Relaxed structures: Pna21 MgSiN2(010) on Pnma LaGaO3(110)

2 cells of MgSiN2(010) on 1 of LaGaO3(110), with [100] along [001]; the film is strained by +4.7% and −4.3% in the plane and −0.2% along its normal. The learned potential PET-MAD placed the film on the substrate, for up to three pairs of terminations. DFT then relaxed up to 6 Å on each side of the interface, with the rest of the substrate held and the rest of the film rigid, and the same atoms of each slab alone.

The interface (18 Ga, 18 La, 24 Mg, 48 N, 54 O and 24 Si atoms), relaxed in r2SCAN+rVV10:
186
Lattice="5.5103 0 0 0 9.5152 0 0 0 53.76" pbc="T T F"
O 5.102 1.419 7.359
La 2.829 1.563 7.459
O 1.742 3.719 7.486
O 1.872 9.005 7.572
Ga 0.242 0.059 8.422
Ga 2.757 4.683 8.606
O 4.142 5.788 9.034
La 0.157 3.271 9.491
La 2.728 7.884 9.471
O 3.957 0.415 9.569
O 1.26 1.199 9.592
O 3.316 3.125 9.552
O 0.288 8.027 9.588
O 1.483 5.425 9.787
Ga 5.452 6.349 10.54
Ga 2.823 1.587 10.688
O 4.006 7.24 11.504
O 5.127 4.717 11.639
O 1.574 2.729 11.743
La 5.478 9.436 11.661
O 2.393 0.014 11.805
O 4.303 2.026 11.86
La 2.724 4.856 11.908
O 1.244 6.99 12.002
Ga 0 3.183 12.872
Ga 2.755 7.941 12.872
O 4.277 8.883 13.708
La 2.784 1.526 13.894
O 1.233 4.294 13.947
O 0.382 1.625 14.034
O 3.988 3.656 14.039
O 3.137 6.325 13.953
La 0.028 6.424 14.093
O 1.522 8.583 14.279
Ga 0 0.01 15.114
Ga 2.755 4.767 15.114
O 3.988 0.952 15.95
La 5.482 3.11 16.136
O 1.522 5.878 16.19
O 5.129 7.91 16.195
O 2.374 3.209 16.276
O 4.277 5.24 16.281
La 2.727 8.009 16.335
O 1.233 0.652 16.521
Ga 2.755 1.594 17.357
Ga 0 6.352 17.357
O 4.277 2.536 18.192
La 2.784 4.695 18.378
O 1.233 7.463 18.432
O 3.137 9.494 18.437
O 0.382 4.794 18.518
O 3.988 6.825 18.523
La 0.028 0.078 18.577
O 1.522 2.236 18.763
Ga 0 3.178 19.599
Ga 2.755 7.936 19.599
O 3.988 4.12 20.434
La 5.482 6.279 20.62
O 5.129 1.563 20.679
O 1.522 9.047 20.674
La 2.727 1.662 20.819
O 2.374 6.378 20.76
O 4.277 8.409 20.766
O 1.233 3.821 21.005
Ga 2.749 4.774 21.829
Ga 5.501 0.01 21.862
O 4.256 5.713 22.721
La 2.777 7.861 22.822
O 1.2 1.143 22.901
O 3.105 3.174 22.875
O 3.945 0.47 22.959
La 0.015 3.268 23.072
O 0.372 7.973 23.107
O 1.508 5.481 23.229
Ga 2.713 1.614 23.994
Ga 0.032 6.338 24.192
O 3.975 7.248 24.968
O 4.197 2.067 25.116
O 1.541 2.828 25.107
O 5.185 4.664 25.118
O 2.256 9.45 25.107
La 2.82 4.821 25.212
La 5.363 9.467 25.197
O 1.278 6.769 25.804
Ga 2.644 7.896 26.152
Ga 0.046 3.298 26.447
O 0.378 1.467 26.979
La 2.707 1.571 27.066
O 3.54 3.788 27.236
O 3.664 8.878 27.279
N 0.4 4.06 28.279
Mg 0.51 6.224 28.482
N 0.449 8.466 28.572
Si 4.285 3.629 28.745
N 3.89 6.584 28.722
Si 4.286 8.224 28.735
Mg 0.279 0.978 28.866
N 4.042 1.94 29.008
Mg 1.488 3.732 30.112
N 3.485 4.252 30.091
N 3.474 9.006 30.058
Si 3.347 5.951 30.221
Mg 1.554 8.312 30.244
Si 3.33 1.188 30.357
N 1.595 1.595 30.441
N 1.614 6.258 30.435
N 4.381 6.354 31.627
N 4.363 1.541 31.741
Si 0.593 5.911 31.825
Si 0.601 1.172 31.868
Mg 4.228 3.65 31.901
Mg 4.264 8.431 31.887
N 0.69 4.196 32.015
N 0.732 8.978 32.028
N 1.271 1.839 33.294
N 1.256 6.588 33.273
Mg 3.24 6.044 33.416
Mg 3.225 1.267 33.47
Si 1.36 3.553 33.466
Si 1.365 8.298 33.474
N 3.097 3.944 33.653
N 3.097 8.701 33.653
N 0.342 3.944 34.876
N 0.342 8.702 34.876
Mg 0.484 1.274 35.096
Si 4.114 3.548 35.056
Mg 0.484 6.032 35.096
Si 4.114 8.306 35.056
N 4.013 1.84 35.245
N 4.013 6.597 35.245
N 3.449 4.215 36.496
N 3.449 8.973 36.496
Si 3.358 1.167 36.686
Mg 1.477 3.651 36.653
Si 3.358 5.925 36.686
Mg 1.477 8.408 36.653
N 1.626 1.559 36.875
N 1.626 6.317 36.875
N 4.379 1.561 38.085
N 4.379 6.319 38.085
Si 0.601 1.167 38.273
Mg 4.232 3.651 38.305
Si 0.601 5.925 38.273
Mg 4.232 8.409 38.305
N 0.694 4.215 38.462
N 0.694 8.973 38.462
N 1.257 1.839 39.714
N 1.257 6.596 39.714
Mg 3.238 1.275 39.863
Si 1.359 3.548 39.902
Mg 3.238 6.033 39.863
Si 1.359 8.305 39.902
N 3.097 3.944 40.082
N 3.097 8.701 40.082
N 0.342 3.944 41.305
N 0.342 8.702 41.305
Mg 0.484 1.274 41.526
Si 4.114 3.548 41.485
Mg 0.484 6.032 41.526
Si 4.114 8.306 41.485
N 4.02 1.838 41.675
N 4.02 6.596 41.675
N 3.464 4.215 42.928
N 3.464 8.973 42.928
Mg 1.488 3.665 43.029
Mg 1.488 8.423 43.029
Si 3.367 1.167 43.121
Si 3.367 5.924 43.121
N 1.628 1.568 43.294
N 1.628 6.326 43.294
N 4.386 1.556 44.519
N 4.386 6.314 44.519
Si 0.598 1.187 44.703
Si 0.598 5.945 44.703
Mg 4.271 3.643 44.768
Mg 4.271 8.401 44.768
N 0.688 4.231 44.86
N 0.688 8.988 44.86
Si 1.666 3.459 45.985
Si 1.666 8.217 45.985
N 1.272 1.85 46.133
N 1.272 6.608 46.133
Mg 3.246 1.235 46.342
Mg 3.246 5.993 46.342
N 3.155 3.946 46.453
N 3.155 8.704 46.453

The strained slab of Pna21 MgSiN2(010) alone (24 Mg, 48 N and 24 Si atoms), relaxed in r2SCAN+rVV10:
96
Lattice="5.5103 0 0 0 9.5152 0 0 0 32" pbc="T T F"
N 0.39 3.956 7.019
N 0.39 8.713 7.02
Mg 0.487 1.247 7.127
Mg 0.487 6.005 7.127
N 4.019 1.857 7.341
N 4.018 6.614 7.341
Si 4.41 3.464 7.487
Si 4.41 8.222 7.488
N 3.427 4.238 8.61
N 3.427 8.996 8.61
Mg 1.498 3.652 8.705
Mg 1.498 8.41 8.705
Si 3.338 1.196 8.77
Si 3.338 5.954 8.77
N 1.615 1.572 8.954
N 1.615 6.329 8.954
N 4.366 1.579 10.18
N 4.366 6.337 10.18
Si 0.594 1.176 10.351
Mg 4.229 3.677 10.442
Si 0.594 5.933 10.351
Mg 4.23 8.434 10.442
N 0.695 4.222 10.545
N 0.695 8.98 10.545
N 1.248 1.845 11.8
N 1.248 6.603 11.8
Mg 3.221 1.291 11.953
Si 1.347 3.557 11.989
Mg 3.221 6.048 11.953
Si 1.347 8.314 11.989
N 3.083 3.954 12.174
N 3.083 8.712 12.174
N 0.328 3.954 13.396
N 0.328 8.712 13.396
Mg 0.47 1.284 13.617
Si 4.1 3.558 13.577
Mg 0.47 6.042 13.617
Si 4.1 8.316 13.577
N 3.999 1.85 13.766
N 3.999 6.608 13.766
N 3.435 4.226 15.016
N 3.435 8.983 15.016
Si 3.344 1.178 15.206
Mg 1.463 3.661 15.174
Si 3.344 5.935 15.206
Mg 1.463 8.418 15.174
N 1.612 1.57 15.395
N 1.612 6.327 15.395
N 4.365 1.571 16.606
N 4.365 6.329 16.606
Si 0.587 1.178 16.794
Mg 4.218 3.661 16.826
Si 0.587 5.935 16.794
Mg 4.218 8.419 16.826
N 0.68 4.226 16.982
N 0.68 8.983 16.982
N 1.243 1.849 18.235
N 1.243 6.607 18.235
Mg 3.224 1.286 18.384
Si 1.345 3.558 18.422
Mg 3.224 6.043 18.384
Si 1.345 8.316 18.422
N 3.083 3.954 18.603
N 3.083 8.712 18.603
N 0.328 3.954 19.825
N 0.328 8.712 19.825
Mg 0.47 1.284 20.046
Si 4.1 3.558 20.006
Mg 0.47 6.042 20.046
Si 4.1 8.316 20.006
N 4.006 1.848 20.195
N 4.006 6.606 20.195
N 3.45 4.225 21.448
N 3.45 8.983 21.448
Mg 1.474 3.675 21.55
Mg 1.474 8.433 21.55
Si 3.353 1.177 21.641
Si 3.353 5.935 21.641
N 1.614 1.578 21.815
N 1.614 6.336 21.815
N 4.372 1.567 23.039
N 4.372 6.324 23.039
Si 0.584 1.198 23.223
Si 0.584 5.955 23.223
Mg 4.257 3.653 23.288
Mg 4.257 8.411 23.288
N 0.674 4.241 23.381
N 0.674 8.999 23.381
Si 1.652 3.469 24.506
Si 1.652 8.227 24.506
N 1.258 1.861 24.653
N 1.258 6.618 24.653
Mg 3.232 1.246 24.862
Mg 3.232 6.003 24.862
N 3.141 3.956 24.974
N 3.141 8.714 24.974

The interface (18 Ga, 18 La, 24 Mg, 48 N, 54 O and 24 Si atoms), relaxed in r2SCAN+rVV10:
186
Lattice="5.5103 0 0 0 9.5152 0 0 0 53.76" pbc="T T F"
O 5.397 8.693 7.014
La 0.134 6.468 7.38
O 2.514 6.509 7.588
O 0.97 4.206 7.719
Ga 2.568 4.84 8.544
Ga 0.012 0.022 8.554
O 4.361 5.676 9.256
O 1.175 1.106 9.475
O 3.152 3.285 9.53
O 4.014 0.464 9.572
La 0.051 3.336 9.635
La 2.814 7.848 9.551
O 0.387 7.913 9.581
O 1.58 5.501 10.037
Ga 2.762 1.634 10.517
Ga 0.005 6.353 10.751
O 3.995 7.277 11.538
La 5.508 0.012 11.745
O 1.499 2.657 11.731
O 2.408 0.038 11.786
O 4.237 2.099 11.838
O 5.149 4.754 11.813
La 2.75 4.775 11.949
O 1.208 7.063 12.126
Ga 0 3.183 12.919
Ga 2.755 7.941 12.919
O 4.277 8.883 13.755
La 2.784 1.526 13.941
O 1.233 4.294 13.995
O 3.137 6.325 14
O 0.382 1.625 14.081
O 3.988 3.656 14.086
La 0.028 6.424 14.14
O 1.522 8.583 14.326
Ga 0 0.01 15.161
Ga 2.755 4.767 15.161
O 3.988 0.952 15.997
La 5.482 3.11 16.183
O 1.522 5.878 16.237
O 5.129 7.91 16.242
O 2.374 3.209 16.323
O 4.277 5.24 16.328
La 2.727 8.009 16.382
O 1.233 0.652 16.568
Ga 2.755 1.594 17.404
Ga 0 6.352 17.404
O 4.277 2.536 18.239
La 2.784 4.695 18.425
O 1.233 7.463 18.479
O 3.137 9.494 18.484
La 0.028 0.078 18.624
O 0.382 4.794 18.565
O 3.988 6.825 18.571
O 1.522 2.236 18.81
Ga 0 3.178 19.646
Ga 2.755 7.936 19.646
O 3.988 4.12 20.482
O 5.129 1.563 20.726
La 5.482 6.279 20.668
O 1.522 9.047 20.721
O 2.374 6.378 20.808
O 4.277 8.409 20.813
La 2.727 1.662 20.866
O 1.233 3.821 21.052
Ga 2.746 4.748 21.875
Ga 5.502 9.505 21.871
O 4.234 5.683 22.683
O 0.391 7.922 22.886
O 3.117 3.098 23.013
La 2.79 7.897 22.979
O 4.011 0.478 23.098
O 1.26 1.041 23.129
La 0.012 3.186 23.07
O 1.496 5.328 23.239
Ga 5.506 6.344 23.954
Ga 2.791 1.611 24.353
O 4.12 7.288 24.899
O 5.077 4.691 25.087
La 0.045 9.352 25.06
O 4.456 1.984 25.289
La 2.665 5.078 25.329
O 1.236 7 25.258
O 1.606 2.852 25.386
O 2.491 0.018 25.502
Ga 5.477 3.167 26.206
La 5.262 6.441 27.025
Ga 2.912 8.691 27.156
O 2.923 6.795 27.316
O 4.9 8.922 27.494
O 4.978 4.177 27.633
N 1.969 9.322 28.656
N 1.988 4.165 28.809
Mg 2.148 1.896 28.949
Si 0.342 8.784 28.959
N 0.109 2.163 29.133
Si 0.342 3.828 29.068
Mg 2.258 6.192 29.05
N 0.347 7.062 29.221
N 5.08 4.642 30.366
N 5.076 9.345 30.361
Mg 3.158 3.987 30.53
Mg 3.089 8.852 30.464
Si 4.988 1.537 30.565
Si 5.053 6.352 30.596
N 3.265 1.925 30.77
N 3.318 6.757 30.758
N 0.506 1.942 31.969
N 0.544 6.706 31.999
Si 2.239 1.544 32.157
Mg 0.386 4.052 32.185
Si 2.284 6.323 32.154
Mg 0.365 8.801 32.19
N 2.371 4.609 32.331
N 2.342 9.347 32.335
N 2.907 2.223 33.591
N 2.934 6.979 33.599
Mg 4.884 1.667 33.741
Si 3.017 3.934 33.778
Mg 4.9 6.418 33.751
Si 3.016 8.69 33.779
N 4.752 4.33 33.959
N 4.752 9.088 33.959
N 1.996 4.331 35.181
N 1.996 9.088 35.181
Mg 2.138 1.661 35.402
Si 0.258 3.935 35.362
Mg 2.138 6.418 35.402
Si 0.258 8.692 35.362
N 0.157 2.226 35.551
N 0.157 6.984 35.551
N 5.104 4.602 36.802
N 5.104 9.36 36.802
Si 5.012 1.554 36.992
Mg 3.132 4.037 36.959
Si 5.012 6.312 36.992
Mg 3.132 8.795 36.959
N 3.28 1.946 37.181
N 3.28 6.704 37.181
N 0.524 1.948 38.391
N 0.524 6.705 38.391
Si 2.256 1.554 38.579
Mg 0.377 4.038 38.611
Si 2.256 6.312 38.579
Mg 0.377 8.795 38.611
N 2.349 4.602 38.767
N 2.349 9.36 38.767
N 2.912 2.225 40.02
N 2.912 6.983 40.02
Mg 4.893 1.662 40.169
Si 3.014 3.934 40.208
Mg 4.893 6.42 40.169
Si 3.014 8.692 40.208
N 4.752 4.33 40.388
N 4.752 9.088 40.388
N 1.996 4.331 41.611
N 1.996 9.088 41.611
Mg 2.138 1.661 41.831
Si 0.258 3.935 41.791
Mg 2.138 6.418 41.831
Si 0.258 8.692 41.791
N 0.164 2.225 41.981
N 0.164 6.982 41.981
N 5.118 4.602 43.233
N 5.118 9.359 43.233
Mg 3.143 4.052 43.335
Mg 3.143 8.809 43.335
Si 5.022 1.553 43.426
Si 5.022 6.311 43.426
N 3.283 1.955 43.6
N 3.283 6.712 43.6
N 0.53 1.943 44.825
N 0.53 6.701 44.825
Si 2.253 1.574 45.009
Si 2.253 6.332 45.009
Mg 0.415 4.03 45.073
Mg 0.415 8.787 45.073
N 2.343 4.617 45.166
N 2.343 9.375 45.166
Si 3.321 3.846 46.291
Si 3.321 8.603 46.291
N 2.926 2.237 46.439
N 2.926 6.995 46.439
Mg 4.9 1.622 46.648
Mg 4.9 6.38 46.648
N 4.81 4.333 46.759
N 4.81 9.09 46.759

The interface (18 Ga, 18 La, 24 Mg, 48 N, 54 O and 24 Si atoms), relaxed in r2SCAN+rVV10:
186
Lattice="5.5103 0 0 0 9.5152 0 0 0 53.76" pbc="T T F"
O 2.406 6.041 7.34
O 4.608 8.413 7.415
La 0.14 6.249 7.472
O 4.757 4.139 7.603
Ga 3.097 4.709 8.395
Ga 5.481 9.45 8.592
O 1.237 1.104 9.235
La 2.917 7.907 9.421
O 4.123 5.893 9.492
La 0.02 3.222 9.642
O 3.028 3.272 9.61
O 0.554 7.936 9.61
O 4.084 0.525 9.693
O 1.294 5.295 9.7
Ga 2.732 1.595 10.544
Ga 0.038 6.351 10.738
O 4.102 7.419 11.551
O 1.475 2.617 11.712
O 2.372 0.034 11.761
La 5.49 0.003 11.768
O 4.228 2.115 11.829
O 5.122 4.748 11.793
La 2.717 4.785 11.802
O 1.328 6.92 12.059
Ga 0 3.183 12.893
Ga 2.755 7.941 12.893
O 4.277 8.883 13.729
La 2.784 1.526 13.915
O 1.233 4.294 13.969
O 3.137 6.325 13.974
O 0.382 1.625 14.055
O 3.988 3.656 14.06
La 0.028 6.424 14.114
O 1.522 8.583 14.3
Ga 0 0.01 15.136
Ga 2.755 4.767 15.136
O 3.988 0.952 15.971
La 5.482 3.11 16.157
O 1.522 5.878 16.211
O 5.129 7.91 16.216
O 2.374 3.209 16.297
O 4.277 5.24 16.303
La 2.727 8.009 16.356
O 1.233 0.652 16.542
Ga 2.755 1.594 17.378
Ga 0 6.352 17.378
O 4.277 2.536 18.213
La 2.784 4.695 18.399
O 0.382 4.794 18.54
O 3.988 6.825 18.545
O 1.233 7.463 18.453
O 3.137 9.494 18.458
La 0.028 0.078 18.598
O 1.522 2.236 18.784
Ga 0 3.178 19.62
Ga 2.755 7.936 19.62
O 3.988 4.12 20.456
La 5.482 6.279 20.642
O 5.129 1.563 20.701
O 1.522 9.047 20.695
La 2.727 1.662 20.84
O 2.374 6.378 20.782
O 4.277 8.409 20.787
O 1.233 3.821 21.026
Ga 0.015 9.509 21.848
Ga 2.727 4.784 21.869
O 4.159 5.781 22.742
O 1.314 1.067 22.884
O 0.386 7.946 22.924
O 3.112 3.161 23.048
La 5.507 3.173 22.973
La 2.788 7.932 22.975
O 4.082 0.595 23.078
O 1.38 5.28 23.184
Ga 5.506 6.377 23.99
Ga 2.748 1.55 24.212
O 4.231 7.5 25.04
O 1.295 2.543 25.078
O 5.002 4.671 25.125
O 2.414 9.391 25.106
La 0.044 9.5 25.127
O 1.403 6.891 25.226
La 2.597 4.703 25.283
O 4.101 1.986 25.646
Ga 5.404 3.108 26.194
Ga 2.722 8.036 26.434
O 3.101 6.227 27.024
La 5.404 6.342 27.077
O 0.825 4.141 27.343
O 0.643 8.597 27.264
N 3.049 8.825 28.286
Mg 3.169 1.452 28.562
N 3.133 3.703 28.595
Si 1.423 8.408 28.75
N 1.052 1.841 28.769
Si 1.457 3.477 28.781
Mg 2.963 5.746 28.899
N 1.208 6.712 29.027
N 0.654 4.262 30.102
Mg 4.151 8.486 30.131
N 0.638 9.014 30.118
Si 0.503 1.196 30.259
Mg 4.239 3.566 30.274
Si 0.501 5.961 30.383
N 4.281 1.509 30.473
N 4.273 6.355 30.472
N 1.54 1.597 31.664
N 1.532 6.313 31.77
Si 3.263 1.157 31.862
Mg 1.431 3.677 31.926
Si 3.277 5.937 31.899
Mg 1.389 8.417 31.927
N 3.364 8.958 32.045
N 3.408 4.227 32.059
N 3.929 1.836 33.307
N 3.947 6.602 33.327
Mg 0.401 1.289 33.45
Si 4.04 3.546 33.505
Mg 0.392 6.031 33.499
Si 4.034 8.315 33.497
N 0.261 3.948 33.685
N 0.261 8.706 33.685
N 3.016 3.948 34.907
N 3.016 8.706 34.907
Mg 3.158 1.279 35.128
Si 1.278 3.552 35.088
Mg 3.158 6.036 35.128
Si 1.278 8.31 35.088
N 1.177 1.844 35.277
N 1.177 6.602 35.277
N 0.613 4.22 36.528
N 0.613 8.977 36.528
Si 0.521 1.172 36.718
Mg 4.151 3.655 36.685
Si 0.521 5.929 36.718
Mg 4.151 8.412 36.685
N 4.3 1.564 36.907
N 4.3 6.321 36.907
N 1.543 1.565 38.117
N 1.543 6.323 38.117
Si 3.275 1.172 38.305
Mg 1.396 3.655 38.337
Si 3.275 5.929 38.305
Mg 1.396 8.413 38.337
N 3.368 4.22 38.493
N 3.368 8.977 38.493
N 3.931 1.843 39.746
N 3.931 6.601 39.746
Mg 0.402 1.28 39.895
Si 4.033 3.552 39.933
Mg 0.402 6.037 39.895
Si 4.033 8.31 39.933
N 0.261 3.948 40.114
N 0.261 8.706 40.114
N 3.016 3.948 41.336
N 3.016 8.706 41.336
Si 1.278 3.552 41.517
Si 1.278 8.31 41.517
Mg 3.158 1.279 41.557
Mg 3.158 6.036 41.557
N 1.183 1.842 41.707
N 1.183 6.6 41.707
N 0.628 4.219 42.959
N 0.628 8.977 42.959
Mg 4.162 3.669 43.061
Mg 4.162 8.427 43.061
Si 0.531 1.171 43.152
Si 0.531 5.929 43.152
N 4.302 1.572 43.326
N 4.302 6.33 43.326
N 1.55 1.561 44.55
N 1.55 6.318 44.55
Si 3.272 1.192 44.734
Si 3.272 5.949 44.734
Mg 1.435 3.647 44.799
Mg 1.435 8.405 44.799
N 3.362 4.235 44.892
N 3.362 8.993 44.892
Si 4.34 3.463 46.017
Si 4.34 8.221 46.017
N 3.946 1.855 46.165
N 3.946 6.612 46.165
Mg 0.41 1.24 46.373
Mg 0.41 5.997 46.373
N 0.319 3.95 46.485
N 0.319 8.708 46.485
